Relaxed point defects in Li3PSe4 (Pmn21)

Each is one defect in a periodic cell, named by the atoms that it adds and removes. Nearby atoms may have rearranged, and its site needn't be the most stable one. Unless it was free, the lattice is the bulk crystal's, which may come from another functional.

One Se vacancy (Li18P6Se23, charge +2), loosely relaxed in r2SCAN:
47
Lattice="0 6.9204 -6.5505 8.1849 0 -6.5505 -8.1849 -6.9204 -6.5505" pbc="T T T"
Se -0.037 -1.51 -17.42
Se 2.164 2.32 -16.756
Li -0.106 0.858 -16.498
Se 0.077 0.753 -13.877
Se -1.906 -2.254 -13.77
Se -0.075 -6.136 -13.681
Se 1.734 -2.441 -13.659
Li -4.078 -0.882 -13.162
Li -1.971 1.967 -13.165
Li -2.17 -4.7 -13.111
Li 2.198 1.855 -13.136
P -0.069 -1.283 -13.039
Li 2.242 -2.218 -10.886
Se -0.036 -1.304 -10.834
Se 4.202 -0.771 -10.757
Se -2.399 2.377 -10.687
Se -4.222 -0.764 -10.587
Se 2.268 2.311 -10.639
Se 3.984 6.14 -10.581
Se -2.309 -4.658 -10.537
Se -5.943 -4.551 -10.517
Se 5.901 2.379 -10.449
Li -0.136 1.119 -10.2
Li -2.229 -2.156 -10.077
P 4.083 1.253 -9.888
P -4.16 -5.623 -9.804
P -4.103 1.285 -9.79
Li 2.162 4.669 -9.753
Li 5.949 4.843 -9.745
Li -6.102 -2.156 -9.645
Se 3.951 1.133 -7.688
Se -4.171 -5.484 -7.596
Se -3.834 1.249 -7.594
Se 0.172 0.774 -7.472
Se -1.654 -2.378 -7.436
Se -1.628 4.479 -7.38
Se 1.944 4.693 -7.267
Li -4.191 -1.09 -6.819
P -0.456 -0.962 -6.455
Li 2.099 2.296 -6.464
P 0.077 5.596 -6.52
Li 4.94 -0.784 -6.415
Li -1.861 2.217 -6.389
Li -6.281 -4.901 -6.237
Se -0.032 -1.226 -4.405
Li -2.16 -2.18 -3.257
Li 0.015 1.21 -3.134

One Se vacancy (Li18P6Se23, charge -2), loosely relaxed in r2SCAN:
47
Lattice="0 6.9204 -6.5505 8.1849 0 -6.5505 -8.1849 -6.9204 -6.5505" pbc="T T T"
Se 0.026 -1.31 -17.342
Se -1.797 -2.284 -13.828
Se 1.78 -2.297 -13.847
Se 6.159 4.681 -13.778
Se 0.035 -5.995 -13.674
Li -4.049 -1.136 -13.331
Li -2.057 -4.687 -13.19
Li 2.436 2.505 -13.092
P 0.004 -1.137 -13.017
Li -2.123 2.339 -13.02
Li 0.047 -5.729 -10.958
Se 0.029 -1.735 -10.822
Se -4.117 -0.857 -10.757
Se 4.097 -0.807 -10.656
Se -2.366 -4.578 -10.623
Se 2.462 -4.536 -10.617
Se 2.151 2.204 -10.598
Se 5.808 2.368 -10.623
Se 4.062 6.073 -10.587
Se -5.942 -4.641 -10.494
Se -2.115 2.176 -10.494
P -4.016 1.171 -9.905
P 4.036 1.261 -9.888
P -4.109 -5.698 -9.841
Li -6.055 -2.159 -9.777
Li -2.192 -2.159 -9.787
Li 0.022 0.645 -9.78
Li 2.002 4.717 -9.829
Li 6.086 4.802 -9.767
Li 2.227 -2.15 -9.694
Se -4.133 1.042 -7.695
Se 4.029 1.385 -7.671
Se -4.013 -5.7 -7.615
Se -1.929 -2.32 -7.316
Se 1.85 4.611 -7.298
Se 2.138 -2.139 -7.24
Se -0.07 0.89 -7.249
Li -4.145 -1.234 -6.671
Li -6.06 -4.695 -6.619
Li 4.162 -0.874 -6.592
Li -2.123 2.194 -6.645
P 0 -1.246 -6.465
Li 1.92 2.183 -6.524
P -0.023 5.628 -6.512
Se -0.091 -1.243 -4.141
Li -2.158 -2.22 -3.179
Li -0.099 1.078 -3.201

One Se vacancy (Li18P6Se23, charge +1, atomic moments summing to 0.6 μB), loosely relaxed in r2SCAN:
47
Lattice="0 6.9204 -6.5505 8.1849 0 -6.5505 -8.1849 -6.9204 -6.5505" pbc="T T T"
Se 0.04 -1.49 -17.398
Se 2.148 2.293 -16.801
Li -0.125 0.881 -16.527
Se 0.026 0.794 -13.926
Se -1.865 -2.28 -13.817
Se -0.042 -6.132 -13.696
Se 1.764 -2.381 -13.65
Li -4.079 -0.945 -13.211
Li -2.075 -4.695 -13.083
P -0.069 -1.239 -13.076
Li 2.164 1.787 -13.111
Li -1.982 2.11 -13.136
Li 2.195 -2.209 -10.931
Se -0.056 -1.207 -10.873
Se 4.199 -0.79 -10.671
Se -2.417 2.432 -10.66
Se -4.183 -0.753 -10.628
Se 2.298 2.302 -10.65
Se 5.951 2.327 -10.569
Se 4.043 6.133 -10.563
Se -5.971 -4.593 -10.476
Se -2.327 -4.616 -10.525
Li -0.177 1.176 -9.991
Li -2.197 -2.105 -9.935
P 4.122 1.276 -9.911
P -4.153 -5.628 -9.789
P -4.11 1.293 -9.813
Li 2.127 4.712 -9.823
Li 6.032 4.768 -9.81
Li -6.028 -2.175 -9.657
Se 4.031 1.315 -7.697
Se -4.15 -5.526 -7.583
Se -3.857 1.287 -7.615
Se 0.392 0.549 -7.503
Se -1.86 -2.363 -7.415
Se 1.901 4.656 -7.283
Se -1.694 4.499 -7.249
Li -4.078 -1.093 -6.77
Li -1.654 2.042 -6.587
Li 4.766 -0.753 -6.469
Li 1.996 2.252 -6.45
P 0.07 5.6 -6.5
Li -6.243 -4.872 -6.286
P -0.89 -0.752 -6.307
Se -0.038 -1.366 -4.391
Li -2.084 -2.121 -3.165
Li -0.018 0.962 -3.203

One Li vacancy (Li17P6Se24, charge -1), loosely relaxed in r2SCAN:
47
Lattice="0 6.9204 -6.5505 8.1849 0 -6.5505 -8.1849 -6.9204 -6.5505" pbc="T T T"
Se -0.001 -1.432 -17.429
Se 2.399 2.239 -17.278
Li 0.089 0.982 -16.592
Se 4.072 1.312 -14.169
Se -0.006 0.824 -13.918
Se 6.37 4.672 -13.854
Se 1.656 -2.439 -13.788
Se -1.943 -2.216 -13.782
Li -1.883 -4.72 -13.168
Li -4.217 -0.818 -13.168
P -0.054 -1.25 -13.126
Li -2.06 2.076 -13.116
Li 1.963 2.166 -13.116
Se -0.009 -1.274 -10.902
Se -2.236 -4.645 -10.595
Se 4.075 -0.843 -10.601
Se 2.316 2.296 -10.566
Se 5.946 2.271 -10.558
Se -4.083 -0.865 -10.532
Se -2.215 2.264 -10.541
Se 4.093 6.108 -10.528
Li 2.068 -2.274 -9.894
Li 0.011 1.025 -9.914
P -4.077 -5.618 -9.835
Li -6.077 -2.234 -9.753
Li -2.075 -2.208 -9.824
P -4.066 1.241 -9.842
P 4.122 1.235 -9.849
Li 6.059 4.742 -9.776
Li 2.105 4.759 -9.815
Se -4.27 -5.374 -7.67
Se 4.142 1.328 -7.638
Se -1.81 -2.331 -7.26
Se 1.814 -2.287 -7.297
Se -0.012 0.815 -7.32
Se 1.811 4.616 -7.294
Se -7.98 -6.064 -7.127
Li -4.223 -1.091 -6.707
P -0.008 -1.262 -6.561
Li 4.111 -1.001 -6.588
Li 2.007 2.15 -6.629
Li -1.999 2.201 -6.567
P 0.018 5.686 -6.541
Se 0.009 -1.309 -4.345
Se 2.319 2.303 -4.131
Li -2.106 -2.19 -3.303
Li 0.102 1.054 -3.209

One interstitial Se atom (Li18P6Se25, charge -2), loosely relaxed in r2SCAN:
49
Lattice="0 6.9204 -6.5505 8.1849 0 -6.5505 -8.1849 -6.9204 -6.5505" pbc="T T T"
Se -0.014 -2.434 -17.2
Li 0.067 0.254 -16.928
Se 2.282 2.26 -16.673
Se 0.035 0.775 -13.928
Se 1.99 -2.178 -13.71
Se 6.122 4.36 -13.728
Se -1.764 -2.267 -13.526
Li -1.715 -4.798 -13.258
Li 2.036 2.134 -13.137
P 0.101 -1.233 -13.024
Li -1.938 2.052 -13.03
Li -5.333 -0.391 -12.9
Se 1.04 -5.504 -12.518
Se 0.116 -1.228 -10.796
Se -5.476 -4.47 -10.665
Se -1.884 -5.017 -10.639
Se -4.038 -0.755 -10.614
Se 4.109 -0.846 -10.474
Se 2.13 2.259 -10.514
Se -2.275 2.368 -10.499
Se 5.667 2.412 -10.528
Se 4.096 5.992 -10.462
Li -1.997 -2.424 -10.166
P -3.829 -5.737 -9.859
Li -0.084 1.079 -9.848
P 3.975 1.253 -9.776
Li 2.144 -2.168 -9.72
Li -5.943 -2.043 -9.675
P -4.025 1.255 -9.67
Li 1.942 4.81 -9.705
Li 6.008 4.698 -9.457
Li -6.347 -4.52 -8.113
Se -4.053 -5.481 -7.68
Se 4.095 1.34 -7.563
Se -3.985 1.121 -7.463
Se -1.719 -2.376 -7.343
Se 0.014 0.831 -7.299
Se 1.889 -2.238 -7.17
Se 1.582 4.514 -7.233
Li 2.017 2.177 -6.556
P 0.018 -1.254 -6.531
Li -3.898 -1.169 -6.489
Li 4.171 -1.024 -6.521
Li -2.004 2.061 -6.416
P -0.278 5.43 -6.266
Se -0.033 -1.028 -4.333
Li 0.096 1.633 -3.881
Li -2.007 -2.069 -3.058
Se -0.135 0.859 -1.513

One interstitial Se atom (Li18P6Se25, charge -1, atomic moments summing to 0.6 μB), loosely relaxed in r2SCAN:
49
Lattice="0 6.9204 -6.5505 8.1849 0 -6.5505 -8.1849 -6.9204 -6.5505" pbc="T T T"
Se -0.068 -1.977 -17.338
Li -0.05 0.524 -16.627
Se 2.389 2.312 -16.615
Se 0.039 0.816 -13.9
Se 1.977 -2.124 -13.828
Se 6.184 4.449 -13.814
Se -1.746 -2.252 -13.687
Li 2.07 2.106 -13.163
Li -1.832 -4.732 -13.147
P 0.084 -1.24 -13.086
Li -1.95 2.074 -13.068
Li -5.341 -0.357 -12.815
Se 1.142 -5.421 -12.158
Se 0.084 -1.332 -10.86
Se -2.094 -4.85 -10.6
Se -4.02 -0.778 -10.623
Se 2.215 2.214 -10.574
Se 4.068 6.034 -10.601
Se -5.754 -4.547 -10.54
Se 4.13 -0.845 -10.527
Se -2.157 2.276 -10.506
Se 5.798 2.399 -10.543
Li -2.042 -2.329 -9.979
P -3.982 -5.729 -9.856
Li 0.021 0.975 -9.863
Li -5.997 -2.053 -9.776
Li 2.149 -2.088 -9.775
P 4.056 1.251 -9.809
Li 2.057 4.702 -9.812
P -3.913 1.21 -9.669
Li 5.97 4.759 -9.595
Li -6.365 -4.59 -7.811
Se -4.063 -5.575 -7.669
Se 4.105 1.354 -7.601
Se -3.909 1.192 -7.464
Se -1.738 -2.388 -7.35
Se 1.859 -2.305 -7.258
Se 0.05 0.798 -7.258
Se 1.689 4.529 -7.302
P 0.029 -1.301 -6.558
Li 4.116 -1.007 -6.638
Li -3.927 -1.125 -6.538
Li 2.028 2.174 -6.51
P -0.173 5.464 -6.487
Li -1.913 2.128 -6.44
Se -0.015 -1.286 -4.352
Li -0.006 1.195 -3.683
Li -2.069 -2.177 -3.199
Se -0.22 0.747 -1.185

One interstitial Li atom (Li19P6Se24, charge +1), relaxed in r2SCAN:
49
Lattice="0 6.9204 -6.5505 8.1849 0 -6.5505 -8.1849 -6.9204 -6.5505" pbc="T T T"
Se 0.072 -1.209 -17.369
Se 2.334 2.278 -17.16
Li -0.606 1.089 -16.573
Li 1.932 0.059 -15.514
Se 4.074 1.369 -14.222
Se 1.836 -2.16 -14.003
Se 0.012 0.89 -13.973
Se -1.814 -2.255 -13.853
Se 6.436 4.642 -13.741
Li -1.969 -4.771 -13.277
P -0.004 -1.209 -13.187
Li -4.086 -0.941 -13.198
Li -1.965 2.23 -13.115
Li 1.974 2.268 -13.069
Se 0.054 -1.26 -10.991
Se -2.589 -4.476 -10.788
Se -4.049 -0.782 -10.572
Se 4.098 -0.84 -10.615
Se 2.326 2.326 -10.558
Se -2.181 2.364 -10.568
Se 4.159 6.048 -10.561
Se 5.962 2.218 -10.537
Li -6.055 -2.468 -10.139
P -4.195 -5.706 -9.882
Li 2.114 -2.175 -9.888
Li -2.036 -2.124 -9.888
Li 0.084 1.056 -9.869
P -3.989 1.33 -9.892
P 4.104 1.232 -9.845
Li 6.161 4.671 -9.844
Li 2.175 4.754 -9.732
Se -4.062 -5.537 -7.682
Se 4.08 1.312 -7.641
Se -1.783 -2.319 -7.384
Se 1.848 -2.276 -7.37
Se -8.109 -6.092 -7.309
Se -0.016 0.791 -7.264
Se 1.877 4.622 -7.163
Li -6.145 -4.645 -6.639
P 0.024 -1.312 -6.596
Li -3.926 -0.989 -6.648
Li 4.095 -1.014 -6.612
Li 1.977 2.121 -6.548
Li -1.983 2.158 -6.506
P 0.062 5.702 -6.504
Se 0.034 -1.575 -4.397
Se 2.053 2.018 -4.001
Li -0.148 0.737 -3.342
Li -2.114 -2.112 -3.195

Se in place of one Li atom (Li17P6Se25, charge +1), loosely relaxed in r2SCAN:
48
Lattice="0 6.9204 -6.5505 8.1849 0 -6.5505 -8.1849 -6.9204 -6.5505" pbc="T T T"
Se -0.213 -0.671 -17.521
Se 4.135 1.253 -14.124
Se 1.77 -2.399 -13.794
Se 0.073 0.714 -13.792
Se 6.347 4.65 -13.78
Li -1.701 -4.747 -13.733
Se -1.857 -2.263 -13.698
Li -4.065 -0.909 -13.121
P 0.031 -1.298 -12.99
Li 2.013 2.091 -13.042
Li -1.814 2.086 -12.946
Se -2.715 -4.58 -10.99
Se 0.031 -1.521 -10.778
Se -0.382 -5.282 -10.627
Se 2.599 -4.506 -10.618
Se 4.132 -0.797 -10.618
Se 5.864 2.389 -10.591
Se -5.987 -4.538 -10.521
Se -4.098 -0.833 -10.529
Se 2.244 2.264 -10.49
Se 3.974 6.083 -10.47
Se -2.032 2.175 -10.402
Li -2.138 -2.195 -9.791
Li 0.114 0.822 -9.779
P -3.935 1.242 -9.776
P 4.091 1.261 -9.837
P -4.283 -5.691 -9.739
Li 2.208 -2.149 -9.741
Li -6.231 -1.845 -9.696
Li 6.026 4.844 -9.657
Li 2.071 4.644 -9.592
Se -4.037 -5.461 -7.583
Se 4.193 1.343 -7.628
Se -1.759 -2.445 -7.283
Se 1.89 -2.379 -7.246
Se 0.043 0.705 -7.166
Se 1.767 4.584 -6.994
P -0.042 5.801 -6.759
Li -4.07 -1.131 -6.672
Li 4.044 -0.989 -6.561
Li -1.967 2.121 -6.58
Li -6.245 -4.806 -6.495
P 0.044 -1.417 -6.52
Li 2.047 2.017 -6.518
Se 0.016 -1.523 -4.318
Li -0.133 0.925 -3.934
Li -2.148 -2.251 -3.273
Se 0.224 0.758 -1.246

Se in place of one Li atom (Li17P6Se25, charge -1), loosely relaxed in r2SCAN:
48
Lattice="0 6.9204 -6.5505 8.1849 0 -6.5505 -8.1849 -6.9204 -6.5505" pbc="T T T"
Se 0.047 -1.263 -17.481
Se 2.246 2.085 -17.021
Se 0.193 0.611 -14.154
Se 4.24 1.451 -14.175
Se 1.93 -2.427 -13.683
Li -1.758 2.089 -13.652
Se -1.708 -2.377 -13.646
Li 2.007 2.075 -13.17
P 0.142 -1.268 -13.055
Li -4.039 -1.07 -13.003
Li -1.59 -4.876 -12.937
Se -3.316 -4.196 -10.896
Se 0.229 -1.034 -10.865
Se -2.334 2.298 -10.817
Se 4.199 -0.796 -10.555
Se 2.299 2.298 -10.575
Se 5.88 2.418 -10.566
Se 4.03 6.129 -10.59
Se -1.129 -4.695 -10.357
Se -3.929 -0.917 -10.38
Li 2.173 -2.313 -9.945
Li -0.088 1.242 -9.905
P -4.563 -5.711 -9.776
Li -1.655 -2.254 -9.807
P -4.028 1.239 -9.842
P 4.118 1.291 -9.825
Li -6.105 -2.154 -9.724
Li 2.159 4.678 -9.733
Li 6.161 4.92 -9.644
Se -4.116 -5.61 -7.626
Se 4.229 1.423 -7.609
Se 1.863 -2.36 -7.333
Se -1.785 -2.258 -7.256
Se 0.136 0.787 -7.303
Se -1.741 4.514 -7.303
Se 1.918 4.462 -7.205
Li 4.138 -1.006 -6.72
Li -4.062 -0.935 -6.671
P 0.077 -1.307 -6.581
Li -1.836 2.116 -6.498
P 0.083 5.534 -6.539
Li -6.228 -4.873 -6.41
Li 2.081 2.069 -6.374
Se 0.094 -1.415 -4.368
Se 1.742 2.194 -3.82
Li -0.396 0.832 -3.388
Li -2.036 -2.272 -3.302
Se 0.169 0.619 -0.927

Se in place of one Li atom (Li17P6Se25, charge -3), relaxed in r2SCAN:
48
Lattice="0 6.9204 -6.5505 8.1849 0 -6.5505 -8.1849 -6.9204 -6.5505" pbc="T T T"
Se 0 -1.523 -17.36
Li 0.089 1.004 -16.555
Se 2.372 -1.896 -13.973
Se 4.084 1.289 -14.032
Se -0.322 1.077 -13.95
Se -2.563 -1.955 -13.755
Se 6.238 4.38 -13.748
Li -1.746 -4.332 -13.322
P -0.43 -1.137 -13.275
Se 1.031 -3.707 -13.216
Li -4.643 -0.661 -13.066
Li 1.835 1.957 -13.119
Li -2.243 2.184 -12.972
Se 2.42 -4.68 -10.981
Se -0.188 -1.075 -10.955
Se -2.195 -4.662 -10.728
Se 4.115 6.08 -10.679
Se -3.996 -0.799 -10.555
Se 2.415 2.241 -10.495
Se 4.112 -0.943 -10.421
Se 6.04 2.196 -10.449
Se -2.179 2.284 -10.42
Li 1.841 -2.298 -10.204
P -4.009 -5.653 -9.906
Li -5.906 -2.286 -9.839
Li -2.049 -2.232 -9.831
Li 0.011 1.055 -9.809
P -4.07 1.264 -9.753
P 4.204 1.16 -9.745
Li 2.232 4.719 -9.738
Li 5.989 4.741 -9.666
Se -4.273 -5.392 -7.78
Se 4.298 1.231 -7.545
Se 1.827 -2.391 -7.381
Se -8.015 -6.281 -7.164
Se -1.81 -2.27 -7.231
Se 0.09 0.772 -7.218
Se 1.726 4.459 -7.248
Li 4.077 -1.14 -6.684
Li 2.149 2.052 -6.638
P 0.069 -1.347 -6.549
P -0.12 5.466 -6.491
Li -3.793 -0.989 -6.397
Li -1.97 1.996 -6.435
Se 0.102 -1.421 -4.315
Se 2.352 2.244 -4.183
Li -2.034 -2.24 -3.165
Li 0.229 0.962 -3.192

Se in place of one Li atom (Li17P6Se25, charge -2, atomic moments summing to 0.6 μB), loosely relaxed in r2SCAN:
48
Lattice="0 6.9204 -6.5505 8.1849 0 -6.5505 -8.1849 -6.9204 -6.5505" pbc="T T T"
Se -0.001 -1.523 -17.379
Se 2.424 2.164 -17.402
Li 0.093 0.983 -16.55
Se 1.9 -1.818 -13.96
Se 4.072 1.285 -14.048
Se -0.203 1.149 -13.863
Se -2.292 -1.899 -13.784
Se 0.979 -3.949 -13.363
Li -1.673 -4.351 -13.306
P -0.315 -0.957 -13.125
Li -4.486 -0.72 -13.071
Li 1.935 2.146 -13.079
Li -2.229 2.236 -12.999
Se -0.106 -1.074 -10.876
Se -2.157 -4.693 -10.721
Se 4.102 6.068 -10.637
Se -3.998 -0.875 -10.491
Se 4.116 -0.906 -10.463
Se 6.017 2.23 -10.462
Se 2.402 2.264 -10.51
Se -2.227 2.262 -10.448
Li 1.946 -2.319 -10.095
P -3.992 -5.661 -9.898
Li -5.987 -2.286 -9.855
Li -2.018 -2.274 -9.852
Li 0.032 1.124 -9.803
P -4.072 1.213 -9.747
P 4.191 1.193 -9.749
Li 2.174 4.733 -9.745
Li 6.016 4.74 -9.725
Se -4.244 -5.413 -7.76
Se 4.288 1.273 -7.553
Se 1.825 -2.325 -7.383
Se -1.819 -2.275 -7.269
Se 0.068 0.797 -7.225
Se -1.922 4.314 -7.2
Se 1.757 4.423 -7.242
Li 4.134 -1.096 -6.652
P 0.042 -1.315 -6.558
Li 2.137 2.026 -6.606
Li -3.985 -1.038 -6.506
P -0.106 5.398 -6.503
Li -1.98 1.956 -6.412
Se 0.06 -1.39 -4.337
Se 2.38 2.252 -4.161
Li 0.204 0.992 -3.276
Li -2.055 -2.234 -3.168
Se -0.03 0.514 -0.767

Li in place of one Se atom (Li19P6Se23, charge +1), relaxed in r2SCAN:
48
Lattice="0 6.9204 -6.5505 8.1849 0 -6.5505 -8.1849 -6.9204 -6.5505" pbc="T T T"
Se -0.083 -1.282 -17.393
Se 2.296 2.291 -17.038
Li 1.687 0.455 -14.453
Se 4.081 1.21 -14.191
Se -1.914 -2.205 -13.863
Se 1.716 -2.02 -13.901
Se 6.255 4.675 -13.783
Se -0.021 -6.043 -13.731
Li -4.18 -0.994 -13.251
Li -2.089 -4.63 -13.236
Li -1.784 1.932 -13.136
P -0.176 -1.063 -13.019
Li 3.438 3.073 -12.393
Li -0.176 -5.7 -11.037
Se -0.075 -1.723 -10.873
Se -2.517 -4.536 -10.696
Se 5.559 2.412 -10.749
Se -4.134 -0.888 -10.614
Se 2.002 2.089 -10.613
Se -2.236 2.187 -10.577
Se 3.964 6.09 -10.555
Se 4.064 -0.872 -10.488
Li -6.152 -2.218 -9.883
Li -0.145 0.623 -9.88
P -4.069 1.177 -9.882
P 3.89 1.23 -9.852
P -4.215 -5.663 -9.837
Li 1.994 4.598 -9.764
Li 5.975 4.822 -9.788
Li -2.204 -2.21 -9.685
Li 2.075 -2.155 -9.724
Se 3.984 1.474 -7.667
Se -4.028 -5.524 -7.625
Se 0.022 0.711 -7.321
Se -1.743 -2.467 -7.172
Se 1.852 -2.366 -7.196
Se 1.699 4.593 -7.218
Li -1.929 2.107 -6.688
Li -6.117 -4.531 -6.598
Li 4.01 -0.822 -6.633
P 0.027 -1.328 -6.472
Li -4.007 -1.147 -6.535
P -0.083 5.666 -6.504
Li 1.88 2.15 -6.423
Se -0.014 -1.275 -4.27
Se 2.091 2.25 -3.89
Li -2.087 -2.258 -3.256
Li -0.218 1.085 -3.319

Li in place of one Se atom (Li19P6Se23, charge -1), loosely relaxed in r2SCAN:
48
Lattice="0 6.9204 -6.5505 8.1849 0 -6.5505 -8.1849 -6.9204 -6.5505" pbc="T T T"
Se 0.119 -1.445 -17.424
Li -0.316 0.955 -16.766
Li 1.623 2.415 -14.772
Se 3.978 1.579 -14.549
Se -0.112 0.735 -14.26
Se -4.235 1.17 -13.94
Se 2.048 -2.175 -13.783
Se -1.534 -2.463 -13.687
Se 6.284 4.546 -13.749
Li -1.919 2.162 -13.286
Li -3.871 -1.229 -13.103
Li -2.19 -4.9 -12.955
P 0.195 -1.05 -12.965
Li 0.421 -3.883 -12.939
Se 2.271 2.122 -10.75
Se -1.92 2.244 -10.734
Se -3.57 -0.994 -10.553
Se 0.791 -3.722 -10.496
Se 4.1 -0.869 -10.541
Se 5.837 2.32 -10.488
Se -2.534 -4.712 -10.422
Se 4.021 6 -10.375
Se -6.086 -4.674 -10.309
P -3.868 1.22 -10.219
Li -1.405 -2.431 -9.864
Li 2.006 4.549 -9.915
Li -5.758 -2.114 -9.81
P 4.034 1.23 -9.811
P -4.291 -5.758 -9.603
Li 1.961 -1.798 -9.595
Li 0.122 1.377 -9.59
Li 6.164 4.8 -9.616
Se 3.93 1.327 -7.594
Se -1.786 -2.177 -7.306
Se 8.053 0.717 -7.252
Se 1.738 4.531 -7.34
Se 1.856 -2.179 -7.058
Se -0.051 0.921 -7.1
Li -4.086 -0.699 -6.732
Li -2.22 2.107 -6.504
P -0.04 5.553 -6.525
P -0.021 -1.2 -6.438
Li 4.131 -0.969 -6.445
Li 1.93 2.221 -6.301
Li -5.315 -4.185 -5.348
Se -0.059 -1.266 -4.231
Li -0.169 1.037 -3.251
Li -2.11 -2.33 -3.227

P in place of one Se atom (Li18P7Se23, charge -1), loosely relaxed in r2SCAN:
48
Lattice="0 6.9204 -6.5505 8.1849 0 -6.5505 -8.1849 -6.9204 -6.5505" pbc="T T T"
Se -0.005 -1.222 -17.469
Li -0.009 1.154 -16.342
Se 4.124 1.315 -14.157
Se 0.005 -6.049 -13.892
Se -1.821 -2.289 -13.945
Se 1.811 -2.293 -13.933
Se 0.006 0.781 -13.73
Li -3.998 -1.024 -13.211
Li -1.947 -4.635 -13.056
Li -1.992 2.118 -13.108
Li 1.987 2.111 -13.08
P -0.005 -1.366 -12.948
P -0.007 -1.686 -10.927
Se -4.132 -0.813 -10.588
Se 4.119 -0.824 -10.561
Se 5.897 2.322 -10.636
Se 4.08 6.11 -10.609
Se -2.323 -4.571 -10.529
Se 2.325 -4.558 -10.511
Se -2.226 2.243 -10.546
Se 2.264 2.244 -10.532
Li -0.038 0.66 -10.129
Li -6.13 -2.167 -9.865
Li 2.101 4.731 -9.852
Li 6.095 4.783 -9.873
P -4.122 -5.651 -9.849
Li -2.128 -2.083 -9.81
Li 2.087 -2.086 -9.782
P -4.078 1.261 -9.828
P 4.117 1.262 -9.846
Se -4.148 -5.587 -7.636
Se 4.151 1.351 -7.632
Se 0.038 0.778 -7.395
Se -1.798 4.654 -7.296
Se 1.825 4.669 -7.29
Se -1.81 -2.315 -7.243
Se 1.831 -2.331 -7.23
Li 4.103 -0.993 -6.657
P 0.01 -1.265 -6.555
Li -4.173 -1.055 -6.641
Li -1.925 2.156 -6.632
Li 2 2.171 -6.624
P 0.01 5.722 -6.577
Li -6.218 -4.649 -6.504
Se 0.007 -1.279 -4.336
Se 2.248 2.294 -4.066
Li -0.023 1.072 -3.38
Li -2.074 -2.215 -3.297
